Relaxed structures from a DFT study of these cases:
- an O vacancy near the interface of amorphous HfO2 on amorphous In3GaZn2O8
- an O vacancy with added F near the interface of amorphous HfO2 on amorphous In3GaZn2O8

They can include metastable forms and reference structures, such as a clean host or a free molecule. Learned potentials proposed many of the starting structures, and made any amorphous part.

A periodic cell (FGa10Hf40In30O159Zn20, charge +1), relaxed in r2SCAN:
260
Lattice="11 0 0 0 11 0 0 0 26.6804" pbc="T T T"
O 4.323 5.755 0.315
In 1.752 9.249 0.284
F 4.449 0.335 0.574
Zn 6.109 1.578 0.624
Ga 0.812 4.109 0.728
O 3.564 8.348 0.705
O 10.452 5.448 0.918
In 9.633 1.845 1
O 0.362 7.838 1.158
O 6.741 10.091 1.251
O 6.963 5.222 1.422
Zn 6.814 7.255 1.406
O 8.751 7.447 1.673
In 9.824 9.335 1.816
O 0.5 2.67 1.932
O 0.819 10.288 1.923
Zn 5.529 3.902 1.984
O 1.897 5.088 1.962
In 3.654 6.523 2.091
In 4.849 9.556 2.073
O 9.214 0.249 2.439
In 1.832 1.081 2.387
In 8.811 5.271 2.355
Ga 0.709 6.47 2.415
O 6.293 2.111 2.553
O 3.472 2.302 2.557
Zn 7.278 0.257 2.736
O 9.072 3.186 2.765
O 5.382 7.606 2.755
O 3.179 10.465 3.016
O 4.617 5.004 3.346
O 2.117 7.361 3.251
Zn 2.974 3.915 3.413
O 10.491 5.892 3.66
Zn 4.431 1.096 3.76
In 1.634 9.257 3.782
O 5.737 10.63 3.767
Zn 7.618 2.557 3.93
O 10.357 9.075 3.927
In 10.917 3.492 4.009
O 0.646 1.33 4.268
O 7.901 5.619 4.268
In 9.946 0.104 4.555
In 5.772 6.49 4.607
In 9.236 7.377 4.685
O 8.001 0.693 4.877
O 1.777 3.968 4.884
O 7.272 8.067 4.852
O 3.489 1.3 5.445
In 6.616 9.846 5.492
O 7.011 3.103 5.678
O 9.744 3.671 5.68
O 3.836 6.876 5.676
O 1.881 9.215 5.824
Ga 8.051 4.662 5.897
In 1.551 1.28 6.247
In 2.585 5.28 6.302
O 6.282 5.499 6.37
O 10.713 0.067 6.517
O 4.758 9.657 6.502
O 9.875 7.972 6.562
Ga 3.383 8.403 6.603
Ga 4.225 0.401 6.88
In 7.628 1.449 6.92
Zn 5.466 3.574 6.905
Zn 0.329 9.176 6.998
O 7.562 10.378 7.245
O 5.564 1.539 7.393
O 3.79 4.201 7.542
O 8.784 5.346 7.475
O 0.969 5.573 7.505
In 10.545 4.008 7.7
O 2.708 0.344 7.896
O 0.836 2.308 7.94
Ga 9.117 7.091 7.954
O 9.058 2.322 8.087
Zn 6.356 6.067 8.18
O 2.867 8.064 8.343
In 10.302 0.576 8.567
O 7.502 7.594 8.742
O 6.323 4.067 8.798
O 0.498 9.763 8.871
Zn 1.434 6.734 9.021
In 7.022 9.717 9.133
O 10.38 7.037 9.298
Zn 5.405 1.31 9.41
Zn 2.118 1.967 9.372
In 2.64 9.833 9.51
In 4.314 4.456 9.597
O 4.951 10.384 9.61
O 7.271 1.173 9.725
In 7.998 3.345 9.766
O 10.023 4.247 9.81
O 5.273 6.419 9.823
O 9.06 10.032 9.755
O 3.985 2.437 9.896
O 2.642 5.65 10.246
Ga 10.506 8.801 10.277
O 10.434 1.215 10.515
O 2.305 0.47 10.742
O 1.306 7.998 10.73
Ga 9.781 5.915 10.793
In 6.998 7.074 11.012
In 3.749 7.226 11.055
O 1.651 2.976 11.198
O 7.984 5.261 11.167
O 6.627 9.101 11.186
In 8.542 0.569 11.27
O 9.146 7.664 11.352
In 10.603 3.044 11.595
O 3.516 9.165 11.608
Ga 5.13 10.135 11.581
O 8.489 2.694 11.775
Zn 0.761 0.388 11.851
In 3.558 1.925 11.94
O 4.058 4.082 12.081
In 2.028 4.805 12.12
O 10.802 9.699 12.093
O 5.427 0.896 12.246
O 10.86 5.247 12.185
O 5.364 6.782 12.529
In 1.345 8.354 12.801
Zn 8.053 4.224 12.903
In 9.127 8.798 13.12
O 8.069 10.699 13.055
O 10.808 1.513 13.151
Ga 4.984 5.117 13.25
O 2.559 6.592 13.228
O 2.599 0.992 13.571
O 5.196 9.854 13.677
O 6.396 4.109 13.791
O 10.706 7.517 13.896
O 1.226 3.936 13.964
Zn 5.859 8.047 13.984
O 7.71 7.695 14.07
Hf 6.358 0.419 14.215
Zn 3.374 10.367 14.337
O 9.197 4.612 14.414
Hf 10.98 5.602 14.386
Zn 9.769 0.723 14.669
Hf 1.175 2.039 14.684
O 2.23 8.774 14.702
O 4.316 5.294 14.992
O 5.199 1.933 15.087
Hf 3.142 6.98 15.341
O 8.077 0.435 15.404
O 0.472 10.95 15.38
Zn 8.288 6.708 15.561
O 10.423 2.431 15.658
O 4.895 7.976 15.678
Hf 5.815 3.898 15.757
O 1.494 5.916 15.853
O 2.462 2.376 16.22
O 5.848 10.758 16.173
O 10.002 5.959 16.268
O 3.111 10.719 16.293
O 7.479 2.808 16.373
Hf 9.249 3.867 16.422
O 6.949 5.449 16.379
Hf 1.355 9.739 16.647
Hf 4.337 1.204 16.831
O 7.646 7.946 17.048
Hf 5.821 8.94 17.2
Hf 7.797 0.922 17.316
O 4.645 3.421 17.341
O 2.525 7.827 17.315
O 10.81 8.292 17.374
O 0.149 4.114 17.587
Hf 0.648 6.421 17.662
O 9.494 10.676 17.66
Hf 2.031 3.318 17.902
O 9.255 2.076 18.229
O 8.626 4.64 18.219
O 5.942 1.281 18.295
Hf 7.073 6.017 18.341
Hf 9.048 8.802 18.331
O 5.305 7.382 18.42
O 4.5 9.901 18.539
O 7.238 10.036 18.522
O 1.304 10.656 18.474
O 3.364 1.876 18.667
O 2.201 5.182 18.727
O 0.901 2.131 19.113
Hf 10.499 0.554 19.214
Hf 3.573 8.139 19.294
Hf 5.228 2.996 19.405
Hf 10.065 3.666 19.409
O 5.984 4.812 19.36
O 10.685 5.86 19.504
O 8.356 7.173 19.475
O 1.464 7.708 19.732
O 10.002 9.463 20.024
Hf 5.942 10.729 20.039
Hf 2.518 0.646 20.071
O 6.822 2.41 20.471
Hf 1.534 5.769 20.634
O 4.527 1.048 20.714
O 9.825 1.923 20.678
O 8.738 4.482 20.733
O 3.622 6.627 20.665
O 2.749 9.673 20.721
O 5.177 9.081 20.937
O 0.654 0.165 20.995
O 0.49 3.984 21.032
O 4.263 3.685 21.109
Hf 9.318 6.334 21.116
Hf 0.724 9.06 21.19
O 7.4 10.721 21.38
O 2.3 1.9 21.709
Hf 7.505 3.447 21.938
O 0.116 6.97 21.892
O 8.039 7.608 22.047
Hf 0.304 2.125 22.055
Hf 4.409 5.481 22.175
O 6.428 5.156 22.345
O 2.277 5.61 22.53
Hf 3.963 9.079 22.546
Hf 4.138 2.174 22.604
Hf 8.261 9.514 22.593
O 1.998 8.539 22.828
O 10.262 9.403 22.824
O 4.18 0.027 23.075
O 8.873 5.396 23.074
O 6.211 2.279 23.227
O 8.961 2.563 23.196
O 4.889 7.301 23.223
O 4.095 4.052 23.621
O 0.524 0.707 23.704
Hf 7.224 6.579 23.73
O 0.469 3.256 23.786
Hf 1.367 6.848 23.811
O 7.22 8.673 24.154
O 8.587 10.855 24.289
O 3.234 1.907 24.544
Hf 9.774 4.197 24.469
Hf 7.594 1.7 24.581
Hf 10.548 10.259 24.716
O 3.896 9.137 24.761
O 10.934 5.897 24.91
O 5.759 5.734 24.971
O 2.83 6.281 25.03
Hf 4.013 0.111 25.118
O 6.067 0.274 25.224
Hf 1.145 1.903 25.267
O 8.011 3.558 25.297
O 0.53 8.459 25.264
O 8.373 6.356 25.476
Hf 3.891 4.273 25.607
Hf 4.529 7.345 25.558
O 2.16 0.06 25.994
Hf 7.302 9.777 25.973
O 10.725 0.642 26.204
O 10.579 3.187 26.185
Zn 6.884 4.773 26.247
O 2.159 3.514 26.277
Hf 10.02 7.096 26.327
O 9.272 9.189 26.323
O 6.192 8.126 26.452
O 7.917 1.203 26.618
O 5.315 3.248 26.638

A periodic cell (FGa10Hf40In30O159Zn20, charge +1), relaxed in r2SCAN:
260
Lattice="11 0 0 0 11 0 0 0 26.6804" pbc="T T T"
O 7.922 0.98 0.022
In 1.782 9.224 0.227
O 4.357 5.729 0.308
F 4.747 0.25 0.653
Ga 0.855 4.089 0.739
O 3.588 8.328 0.733
O 10.509 5.413 0.907
In 9.642 1.832 0.958
O 0.425 7.791 1.112
Zn 5.012 2.224 1.163
O 7.037 5.304 1.429
Zn 6.896 7.372 1.387
O 6.993 9.74 1.355
O 8.838 7.418 1.613
In 9.758 9.358 1.79
O 0.596 2.605 1.903
O 0.784 10.204 1.888
In 1.912 0.96 1.964
O 1.946 5.066 1.976
In 3.691 6.499 2.092
In 4.93 9.511 2.078
Zn 7.219 0.49 2.169
In 8.914 5.272 2.345
O 9.207 0.299 2.439
Ga 0.756 6.475 2.416
O 3.553 2.205 2.453
O 6.433 2.34 2.522
Zn 6.056 4.224 2.652
O 9.157 3.177 2.756
O 5.415 7.572 2.768
O 3.184 10.44 2.943
Zn 3.021 3.843 3.335
O 2.158 7.366 3.259
O 4.595 5.041 3.51
O 5.819 10.798 3.572
O 10.508 5.956 3.659
In 1.598 9.27 3.727
Zn 4.261 0.907 3.866
O 10.331 9.079 3.893
Zn 7.776 2.425 3.995
In 0.001 3.351 3.995
O 0.696 1.254 4.246
O 7.862 5.604 4.213
In 9.955 0.101 4.517
In 5.76 6.625 4.704
In 9.241 7.39 4.669
O 1.835 3.974 4.804
O 7.295 8.134 4.84
O 8.046 0.715 4.964
In 6.663 9.982 5.337
O 3.487 1.376 5.503
O 9.781 3.661 5.626
O 7.037 3.11 5.681
O 3.83 6.941 5.684
O 1.863 9.316 5.777
Ga 8.079 4.662 5.857
In 1.535 1.156 6.24
In 2.608 5.287 6.239
O 4.753 9.732 6.319
O 6.326 5.538 6.372
O 10.665 0.043 6.519
O 9.889 7.956 6.55
Ga 3.368 8.492 6.557
Ga 4.257 0.43 6.91
Zn 5.492 3.602 6.885
In 7.628 1.452 6.988
Zn 0.32 9.175 6.987
O 7.476 10.373 7.215
O 5.564 1.588 7.417
O 8.829 5.329 7.434
O 3.827 4.263 7.512
O 1.002 5.558 7.47
In 10.579 3.993 7.665
O 2.728 0.302 7.896
O 0.857 2.273 7.916
Ga 9.143 7.067 7.941
O 9.091 2.348 8.086
Zn 6.358 6.075 8.189
O 2.853 8.103 8.284
In 10.315 0.587 8.566
O 7.535 7.569 8.747
O 6.335 4.094 8.8
O 0.497 9.768 8.862
Zn 1.462 6.736 8.982
In 7.027 9.684 9.101
O 10.412 7.039 9.283
Zn 5.418 1.323 9.435
Zn 2.125 1.959 9.361
In 2.633 9.814 9.528
In 4.312 4.472 9.574
O 4.974 10.389 9.588
O 7.291 1.218 9.688
O 9.054 10.041 9.732
In 8.02 3.377 9.755
O 10.049 4.261 9.796
O 5.272 6.439 9.829
O 3.983 2.452 9.884
O 2.643 5.66 10.236
Ga 10.509 8.809 10.261
O 10.436 1.214 10.517
O 2.31 0.472 10.739
O 1.335 8.027 10.715
Ga 9.804 5.923 10.781
In 7.008 7.075 11.012
In 3.752 7.217 11.092
In 8.53 0.579 11.246
O 1.654 2.978 11.191
O 8.006 5.271 11.163
O 6.645 9.104 11.173
O 9.167 7.674 11.334
In 10.606 3.047 11.586
O 3.541 9.173 11.599
Ga 5.148 10.14 11.562
O 8.495 2.704 11.764
Zn 0.764 0.398 11.853
In 3.559 1.932 11.934
O 4.056 4.09 12.08
In 2.028 4.806 12.113
O 10.806 9.706 12.081
O 5.435 0.902 12.222
O 10.868 5.256 12.183
O 5.382 6.78 12.536
In 1.34 8.359 12.794
Zn 8.057 4.227 12.897
O 8.069 10.716 13.038
In 9.128 8.812 13.104
O 10.811 1.525 13.152
O 2.577 6.604 13.207
Ga 4.987 5.116 13.252
O 2.601 1.005 13.57
O 5.203 9.868 13.675
O 6.399 4.104 13.782
O 10.706 7.521 13.888
O 1.225 3.944 13.964
Zn 5.864 8.059 13.98
O 7.716 7.705 14.058
Hf 6.361 0.43 14.21
Zn 3.376 10.377 14.334
O 9.195 4.615 14.412
Hf 10.974 5.605 14.383
Zn 9.765 0.735 14.664
Hf 1.174 2.046 14.687
O 2.232 8.78 14.692
O 4.318 5.301 14.993
O 5.193 1.938 15.077
Hf 3.14 6.987 15.34
O 8.077 0.425 15.397
O 0.47 10.958 15.375
Zn 8.286 6.718 15.551
O 10.418 2.437 15.667
O 4.892 7.985 15.667
Hf 5.82 3.897 15.751
O 1.485 5.927 15.848
O 2.455 2.395 16.227
O 5.849 10.776 16.178
O 9.993 5.963 16.269
O 3.104 10.735 16.291
O 7.481 2.799 16.367
Hf 9.241 3.876 16.426
O 6.962 5.444 16.37
Hf 1.351 9.747 16.644
Hf 4.337 1.219 16.834
O 7.636 7.945 17.039
Hf 5.811 8.945 17.194
Hf 7.786 0.914 17.315
O 4.671 3.412 17.336
O 2.521 7.835 17.308
O 10.802 8.295 17.369
O 0.123 4.111 17.6
Hf 0.634 6.423 17.663
O 9.485 10.679 17.657
Hf 2 3.316 17.914
O 8.607 4.635 18.228
O 5.941 1.281 18.313
O 9.225 2.065 18.269
Hf 7.065 6.023 18.335
Hf 9.037 8.804 18.323
O 5.297 7.389 18.412
O 4.485 9.903 18.529
O 7.225 10.029 18.512
O 1.284 10.659 18.469
O 3.356 1.889 18.667
O 2.182 5.184 18.719
O 0.878 2.122 19.12
Hf 10.473 0.552 19.232
Hf 3.563 8.141 19.293
Hf 5.233 3.008 19.415
Hf 10.034 3.663 19.432
O 5.97 4.829 19.355
O 10.663 5.857 19.51
O 8.343 7.177 19.476
O 1.447 7.705 19.721
O 9.986 9.474 20.012
Hf 5.917 10.719 20.03
Hf 2.501 0.644 20.053
O 6.795 2.432 20.523
Hf 1.514 5.771 20.63
O 3.61 6.619 20.647
O 4.509 1.034 20.718
O 9.818 1.927 20.728
O 2.729 9.674 20.708
O 8.717 4.472 20.762
O 5.136 9.07 20.933
O 0.645 0.162 20.997
O 0.494 3.98 21.029
O 4.247 3.697 21.097
Hf 9.285 6.331 21.125
Hf 0.703 9.061 21.178
O 7.377 10.707 21.353
O 2.296 1.903 21.683
O 0.087 6.971 21.89
Hf 7.477 3.454 22.01
Hf 0.33 2.133 22.06
O 8.027 7.608 22.065
Hf 4.398 5.494 22.159
O 6.404 5.185 22.361
O 2.263 5.638 22.522
Hf 3.921 9.108 22.545
Hf 4.136 2.16 22.594
Hf 8.234 9.53 22.599
O 1.967 8.55 22.805
O 10.233 9.415 22.803
O 4.194 0.016 23.106
O 8.834 5.367 23.101
O 6.157 2.316 23.287
O 8.841 2.598 23.34
O 4.818 7.36 23.272
O 4.018 4.053 23.569
O 0.588 0.671 23.724
O 0.407 3.246 23.796
Hf 7.234 6.587 23.78
Hf 1.345 6.861 23.8
O 7.275 8.665 24.181
O 8.558 10.907 24.285
O 3.165 1.849 24.487
Hf 9.706 4.197 24.54
Hf 10.492 10.266 24.689
Hf 7.467 1.734 24.76
O 10.927 5.904 24.897
O 3.72 9.194 24.861
O 5.73 5.728 24.953
O 2.8 6.289 25.042
O 6.055 0.176 25.143
Hf 4.052 0.143 25.17
O 0.569 8.507 25.235
Hf 1.147 1.915 25.257
O 8.05 3.521 25.548
Hf 3.867 4.324 25.53
O 8.39 6.309 25.493
Hf 4.495 7.373 25.565
Hf 7.327 9.801 25.987
O 10.815 0.593 26.198
O 5.316 3.095 26.221
O 10.616 3.153 26.204
O 2.197 3.5 26.281
Zn 6.748 4.719 26.308
Hf 10.042 7.096 26.336
O 9.307 9.167 26.276
O 2.351 0.302 26.443
O 6.165 8.127 26.392

A periodic cell (FGa10Hf40In30O159Zn20, charge +1), relaxed in HSE06:
260
Lattice="11 0 0 0 11 0 0 0 26.6804" pbc="T T T"
O 4.329 5.783 0.311
In 1.753 9.248 0.281
F 4.375 0.368 0.543
Zn 6.091 1.572 0.611
Ga 0.816 4.105 0.729
O 3.568 8.374 0.7
O 10.466 5.464 0.923
In 9.634 1.85 0.997
O 0.364 7.856 1.154
O 6.675 10.163 1.228
O 7.001 5.238 1.418
Zn 6.822 7.26 1.407
O 8.76 7.474 1.672
In 9.842 9.346 1.813
O 0.51 2.665 1.934
O 1.908 5.1 1.936
O 0.835 10.296 1.92
Zn 5.581 3.917 1.99
In 3.667 6.537 2.084
In 4.838 9.565 2.079
O 9.212 0.247 2.431
In 1.812 1.082 2.435
In 8.832 5.284 2.361
Ga 0.713 6.469 2.395
O 6.352 2.138 2.523
O 3.461 2.263 2.625
Zn 7.266 0.277 2.733
O 9.108 3.207 2.774
O 5.381 7.623 2.755
O 3.17 10.445 3.034
O 2.122 7.368 3.216
O 4.634 5.024 3.324
Zn 2.989 3.932 3.377
O 10.488 5.933 3.647
Zn 4.37 1.037 3.832
In 1.627 9.238 3.775
O 5.733 10.636 3.778
Zn 7.642 2.569 3.931
O 10.356 9.091 3.924
In 10.932 3.493 4.025
O 0.632 1.331 4.299
O 7.914 5.631 4.27
In 9.938 0.106 4.549
In 5.77 6.497 4.608
In 9.229 7.391 4.672
O 1.779 4.047 4.83
O 7.267 8.075 4.845
O 8.007 0.694 4.875
O 3.45 1.26 5.513
In 6.599 9.839 5.493
O 7.03 3.106 5.683
O 9.761 3.689 5.68
O 3.821 6.875 5.675
O 1.864 9.222 5.81
Ga 8.06 4.668 5.895
In 1.528 1.174 6.289
In 2.578 5.275 6.302
O 6.292 5.51 6.356
O 10.681 0.035 6.52
O 4.746 9.649 6.497
O 9.872 7.926 6.554
Ga 3.364 8.405 6.593
Ga 4.225 0.378 6.94
In 7.62 1.443 6.909
Zn 5.482 3.578 6.916
Zn 0.309 9.151 6.996
O 7.526 10.382 7.241
O 5.564 1.539 7.39
O 3.81 4.238 7.535
O 8.782 5.316 7.487
O 0.98 5.524 7.527
In 10.548 3.975 7.699
O 2.704 0.292 7.941
O 0.831 2.265 7.938
Ga 9.125 7.054 7.955
O 9.059 2.292 8.067
Zn 6.354 6.051 8.179
O 2.824 8.067 8.319
In 10.276 0.56 8.576
O 7.509 7.575 8.732
O 6.324 4.067 8.811
O 0.459 9.752 8.871
Zn 1.442 6.713 9.031
In 7.026 9.683 9.125
O 10.379 7.018 9.304
Zn 5.423 1.321 9.42
Zn 2.116 1.929 9.381
In 2.596 9.782 9.544
In 4.303 4.453 9.585
O 5.01 10.392 9.589
O 7.287 1.237 9.748
In 8.006 3.342 9.761
O 10.015 4.225 9.803
O 5.266 6.402 9.835
O 9.034 10.036 9.761
O 3.982 2.442 9.897
O 2.652 5.649 10.27
Ga 10.485 8.792 10.28
O 10.423 1.197 10.519
O 1.293 8.023 10.73
O 2.305 0.441 10.756
Ga 9.78 5.897 10.792
In 6.994 7.05 10.993
In 3.772 7.183 11.121
O 1.646 2.962 11.195
O 7.99 5.259 11.166
O 6.626 9.062 11.175
In 8.529 0.583 11.272
O 9.143 7.653 11.342
O 3.551 9.14 11.545
In 10.607 3.026 11.584
Ga 5.146 10.124 11.551
O 8.512 2.701 11.777
Zn 0.748 0.375 11.857
In 3.557 1.911 11.932
O 4.044 4.063 12.103
In 2.028 4.78 12.122
O 10.788 9.683 12.103
O 5.416 0.879 12.233
O 10.865 5.226 12.174
O 5.392 6.747 12.543
In 1.309 8.315 12.799
Zn 8.043 4.209 12.908
O 8.052 10.692 13.034
In 9.109 8.791 13.097
O 10.821 1.516 13.157
O 2.588 6.593 13.189
Ga 4.973 5.093 13.266
O 2.613 1.002 13.569
O 5.192 9.851 13.667
O 6.388 4.092 13.799
O 10.688 7.487 13.873
O 1.234 3.937 13.96
Zn 5.865 8.047 13.976
O 7.721 7.741 14.11
Hf 6.358 0.409 14.206
Zn 3.369 10.362 14.329
O 9.187 4.608 14.421
Hf 10.969 5.58 14.379
Zn 9.786 0.742 14.695
Hf 1.19 2.034 14.682
O 2.22 8.766 14.673
O 4.318 5.296 15.003
O 5.212 1.924 15.095
Hf 3.14 6.989 15.341
O 8.077 0.452 15.39
O 0.489 10.962 15.395
Zn 8.29 6.712 15.571
O 10.443 2.451 15.656
O 4.892 7.976 15.672
Hf 5.822 3.894 15.765
O 1.488 5.922 15.83
O 2.467 2.374 16.226
O 5.863 10.757 16.175
O 10.009 5.951 16.262
O 3.12 10.713 16.287
O 7.483 2.808 16.386
Hf 9.252 3.866 16.432
O 6.956 5.443 16.387
Hf 1.369 9.739 16.657
Hf 4.341 1.204 16.832
O 7.646 7.935 17.07
Hf 5.82 8.934 17.195
Hf 7.793 0.92 17.309
O 4.656 3.4 17.339
O 2.51 7.828 17.292
O 10.805 8.292 17.381
O 0.151 4.119 17.594
Hf 0.649 6.419 17.646
O 9.479 10.679 17.67
Hf 2.029 3.318 17.902
O 9.263 2.08 18.22
O 8.637 4.651 18.221
O 5.945 1.272 18.303
Hf 7.079 6.019 18.346
Hf 9.048 8.804 18.343
O 5.308 7.385 18.42
O 4.503 9.897 18.526
O 7.232 10.029 18.52
O 1.301 10.666 18.472
O 3.367 1.884 18.669
O 2.195 5.185 18.717
O 0.907 2.135 19.116
Hf 10.5 0.564 19.211
O 5.985 4.804 19.34
Hf 3.601 8.144 19.331
Hf 5.236 2.99 19.411
Hf 10.068 3.675 19.412
O 10.695 5.879 19.505
O 8.357 7.179 19.489
O 1.493 7.721 19.747
O 10.012 9.474 20.024
Hf 5.923 10.714 20.024
Hf 2.51 0.661 20.072
O 6.824 2.42 20.479
Hf 1.54 5.782 20.628
O 4.525 1.046 20.708
O 9.832 1.934 20.671
O 8.741 4.492 20.733
O 3.628 6.605 20.666
O 2.74 9.694 20.732
O 5.131 9.051 20.898
O 0.652 0.18 20.99
O 0.489 3.997 21.024
O 4.286 3.685 21.124
Hf 9.327 6.34 21.117
Hf 0.728 9.072 21.194
O 7.362 10.681 21.383
O 2.303 1.911 21.708
Hf 7.501 3.465 21.94
O 0.126 6.982 21.891
Hf 0.307 2.139 22.049
O 8.065 7.619 22.064
Hf 4.407 5.481 22.195
O 6.43 5.175 22.348
O 2.277 5.617 22.529
Hf 3.96 9.084 22.549
Hf 4.145 2.174 22.604
Hf 8.269 9.525 22.607
O 2.004 8.543 22.833
O 10.271 9.42 22.833
O 4.193 0.03 23.069
O 8.872 5.399 23.068
O 6.216 2.292 23.229
O 8.95 2.582 23.197
O 4.896 7.31 23.214
O 4.098 4.049 23.635
O 0.492 0.737 23.692
Hf 7.233 6.591 23.726
O 0.458 3.269 23.785
Hf 1.368 6.852 23.81
O 7.226 8.685 24.16
O 8.591 10.863 24.295
O 3.219 1.899 24.534
Hf 9.77 4.213 24.473
Hf 7.598 1.712 24.582
O 3.922 9.14 24.744
Hf 10.566 10.274 24.725
O 10.938 5.906 24.912
O 5.764 5.754 24.971
O 2.845 6.296 25.024
Hf 3.997 0.112 25.107
O 6.061 0.294 25.228
Hf 1.138 1.918 25.25
O 8.015 3.566 25.298
O 0.518 8.455 25.267
O 8.387 6.36 25.465
Hf 3.89 4.297 25.615
Hf 4.543 7.361 25.556
O 2.109 10.998 25.891
Hf 7.301 9.8 25.972
O 10.723 0.669 26.203
O 10.581 3.202 26.19
Zn 6.884 4.779 26.243
O 2.163 3.514 26.272
Hf 10.021 7.11 26.329
O 9.274 9.209 26.331
O 6.202 8.146 26.46
O 7.925 1.218 26.611
O 5.312 3.273 26.647
